Relaxed surfaces of Ti3Mn3Sn2 (Pn-3m)

Miller indices refer to the conventional cell with roughly a = 6.5 Å. A slab's termination, or an adsorbate's site, needn't be the most stable one. Unless it was free, the lattice is the bulk crystal's, which may come from another functional.

A (110) slab (18 Mn, 12 Sn and 18 Ti atoms, net moment 36.5 μB), relaxed in r2SCAN with the first 16 atoms held:
48
Lattice="6.457 0 0 0 9.1316 0 0 0 26.1146" pbc="T T F"
Mn 0 0 11.916
Ti 3.229 0 11.916
Sn 1.614 2.283 11.916
Ti 4.843 2.283 11.916
Ti 0 4.566 11.916
Mn 3.229 4.566 11.916
Sn 1.614 6.849 11.916
Ti 4.843 6.849 11.916
Ti 1.614 0 14.199
Sn 4.843 0 14.199
Mn 0 2.283 14.199
Mn 3.229 2.283 14.199
Ti 1.614 4.566 14.199
Sn 4.843 4.566 14.199
Mn 0 6.849 14.199
Mn 3.229 6.849 14.199
Ti 6.406 0 7.248
Ti 3.28 4.566 7.248
Mn 3.315 0 7.327
Sn 1.614 2.283 7.316
Mn 6.37 4.566 7.327
Sn 1.614 6.849 7.316
Ti 4.843 2.283 7.496
Ti 4.843 6.849 7.496
Ti 1.591 0 9.617
Sn 4.876 0 9.646
Mn 3.232 2.259 9.642
Mn 6.453 2.307 9.642
Ti 1.637 4.566 9.617
Sn 4.81 4.566 9.646
Mn 6.453 6.825 9.642
Mn 3.232 6.872 9.642
Sn 1.614 2.283 16.432
Sn 1.614 6.849 16.432
Ti 0.023 0 16.514
Mn 3.222 0 16.483
Ti 4.843 2.283 16.496
Mn 0.007 4.566 16.483
Ti 3.206 4.566 16.514
Ti 4.843 6.849 16.496
Ti 1.648 0 18.68
Ti 1.581 4.566 18.68
Sn 4.777 0 18.814
Mn 0.057 2.24 18.769
Mn 3.171 2.326 18.769
Sn 4.909 4.566 18.814
Mn 3.171 6.806 18.769
Mn 0.057 6.891 18.769

A (100) slab (12 Mn, 8 Sn and 12 Ti atoms, net moment 25.4 μB), relaxed in r2SCAN with the first 16 atoms held:
32
Lattice="6.457 0 0 0 6.457 0 0 0 25.9998" pbc="T T F"
Ti 1.614 1.614 10.579
Sn 4.843 1.614 10.579
Sn 1.614 4.843 10.579
Ti 4.843 4.843 10.579
Mn 0 0 12.193
Mn 3.229 0 12.193
Mn 0 3.229 12.193
Ti 3.229 3.229 12.193
Sn 1.614 1.614 13.807
Ti 4.843 1.614 13.807
Ti 1.614 4.843 13.807
Sn 4.843 4.843 13.807
Ti 0 0 15.421
Mn 3.229 0 15.421
Mn 0 3.229 15.421
Mn 3.229 3.229 15.421
Sn 1.645 1.645 7.332
Sn 4.812 4.812 7.332
Ti 4.707 1.75 7.412
Ti 1.75 4.707 7.412
Ti 0 0 8.87
Mn 3.229 0 8.928
Mn 0 3.229 8.928
Mn 3.229 3.229 9.019
Sn 4.821 1.636 17.037
Sn 1.636 4.821 17.037
Ti 1.642 1.642 17.087
Ti 4.815 4.815 17.087
Mn 0 0 18.644
Mn 3.229 0 18.738
Mn 0 3.229 18.738
Ti 3.229 3.229 18.773

A (210) slab (24 Mn, 16 Sn and 24 Ti atoms, net moment 48.4 μB), relaxed in r2SCAN with the first 24 atoms held:
64
Lattice="6.457 0 0 0 14.4384 0 0 0 25.5288" pbc="T T F"
Ti 0 2.888 10.96
Mn 3.229 2.888 10.96
Mn 0 10.107 10.96
Mn 3.229 10.107 10.96
Sn 1.614 5.053 11.682
Ti 4.843 5.053 11.682
Ti 1.614 12.273 11.682
Sn 4.843 12.273 11.682
Mn 0 0 12.403
Mn 3.229 0 12.403
Mn 0 7.219 12.403
Ti 3.229 7.219 12.403
Ti 1.614 2.166 13.125
Sn 4.843 2.166 13.125
Sn 1.614 9.385 13.125
Ti 4.843 9.385 13.125
Mn 0 4.332 13.847
Mn 3.229 4.332 13.847
Ti 0 11.551 13.847
Mn 3.229 11.551 13.847
Ti 1.614 6.497 14.569
Sn 4.843 6.497 14.569
Sn 1.614 13.716 14.569
Ti 4.843 13.716 14.569
Sn 1.654 6.406 7.413
Sn 4.893 13.676 7.375
Ti 4.817 6.295 7.55
Ti 1.486 13.574 7.497
Mn 3.108 1.323 8.028
Ti 6.392 8.547 7.982
Mn 3.333 8.584 8.01
Mn 0.097 1.402 8.082
Sn 4.792 3.554 8.748
Sn 1.602 10.77 8.731
Ti 1.631 3.718 8.764
Ti 4.902 10.848 8.767
Mn 6.41 5.743 9.537
Ti 3.197 12.964 9.482
Mn 3.265 5.785 9.594
Mn 0.017 12.972 9.557
Ti 1.591 7.937 10.237
Sn 1.619 0.697 10.31
Ti 4.833 0.718 10.251
Sn 4.864 7.957 10.269
Mn 3.241 8.645 15.247
Mn 0.014 1.449 15.295
Ti 3.213 1.452 15.314
Mn 6.441 8.652 15.296
Ti 4.865 3.623 15.937
Sn 1.6 3.695 15.982
Ti 1.629 10.78 15.951
Sn 4.814 10.858 15.984
Mn 0.166 12.869 16.848
Mn 3.111 12.954 16.827
Mn 3.351 5.756 16.881
Ti 6.37 5.801 16.931
Ti 4.809 8.106 17.333
Ti 1.582 0.823 17.381
Sn 4.898 0.611 17.522
Sn 1.662 7.975 17.505
Mn 3.348 2.929 17.992
Mn 6.373 2.953 18.073
Mn 0.046 10.188 18.127
Ti 3.184 10.367 18.217

A (310) slab (36 Mn, 24 Sn and 36 Ti atoms, net moment 75.4 μB), relaxed in r2SCAN with the first 40 atoms held:
96
Lattice="6.457 0 0 0 20.419 0 0 0 28.9933" pbc="T T F"
Mn 0 0 12.455
Ti 3.229 0 12.455
Ti 1.614 5.105 12.455
Sn 4.843 5.105 12.455
Ti 0 10.209 12.455
Mn 3.229 10.209 12.455
Ti 1.614 15.314 12.455
Sn 4.843 15.314 12.455
Sn 1.614 2.042 13.476
Ti 4.843 2.042 13.476
Mn 0 7.147 13.476
Mn 3.229 7.147 13.476
Sn 1.614 12.251 13.476
Ti 4.843 12.251 13.476
Mn 0 17.356 13.476
Mn 3.229 17.356 13.476
Ti 0 4.084 14.497
Mn 3.229 4.084 14.497
Ti 1.614 9.189 14.497
Sn 4.843 9.189 14.497
Mn 0 14.293 14.497
Ti 3.229 14.293 14.497
Ti 1.614 19.398 14.497
Sn 4.843 19.398 14.497
Mn 0 1.021 15.518
Mn 3.229 1.021 15.518
Sn 1.614 6.126 15.518
Ti 4.843 6.126 15.518
Mn 0 11.23 15.518
Mn 3.229 11.23 15.518
Sn 1.614 16.335 15.518
Ti 4.843 16.335 15.518
Ti 1.614 3.063 16.539
Sn 4.843 3.063 16.539
Mn 0 8.168 16.539
Ti 3.229 8.168 16.539
Ti 1.614 13.272 16.539
Sn 4.843 13.272 16.539
Ti 0 18.377 16.539
Mn 3.229 18.377 16.539
Sn 1.66 20.265 7.408
Ti 4.742 20.104 7.547
Ti 6.369 1.877 8.239
Mn 3.308 1.939 8.309
Sn 4.819 17.284 8.371
Ti 1.765 17.447 8.421
Sn 1.571 4.016 9.336
Sn 1.656 14.238 9.388
Mn 6.449 19.306 9.42
Ti 4.855 3.961 9.495
Ti 4.732 14.185 9.503
Mn 3.234 19.34 9.531
Ti 3.254 6.104 10.329
Mn 6.358 6.118 10.338
Ti 0.012 16.268 10.349
Ti 1.577 1.012 10.415
Sn 4.865 0.985 10.437
Sn 4.831 11.238 10.417
Mn 3.221 16.302 10.411
Ti 1.721 11.361 10.467
Mn 3.238 3.04 11.422
Sn 1.61 8.182 11.368
Ti 4.803 8.187 11.423
Mn 0.006 13.262 11.406
Mn 6.436 3.054 11.46
Mn 3.232 13.282 11.481
Sn 1.592 18.341 11.481
Ti 4.861 18.34 11.49
Sn 1.632 0.029 17.544
Sn 1.608 10.235 17.516
Mn 3.289 15.352 17.453
Mn 6.4 15.362 17.496
Ti 4.816 0.043 17.594
Mn 3.16 5.075 17.643
Ti 4.849 10.233 17.587
Mn 0.104 5.016 17.654
Ti 1.597 7.23 18.538
Sn 4.9 7.135 18.638
Ti 0.022 12.284 18.614
Mn 3.229 12.256 18.577
Ti 1.646 17.381 18.579
Sn 4.809 17.374 18.616
Mn 6.427 2.038 18.67
Ti 3.211 2.105 18.674
Sn 1.662 14.399 19.424
Ti 4.83 14.422 19.549
Mn 3.2 9.254 19.623
Mn 0.015 19.416 19.603
Mn 0.041 9.316 19.682
Mn 3.208 19.457 19.69
Ti 1.664 11.46 20.587
Mn 0.073 16.425 20.695
Sn 4.784 11.368 20.754
Ti 3.112 16.433 20.762
Mn 6.443 13.566 21.498
Mn 3.233 13.623 21.62
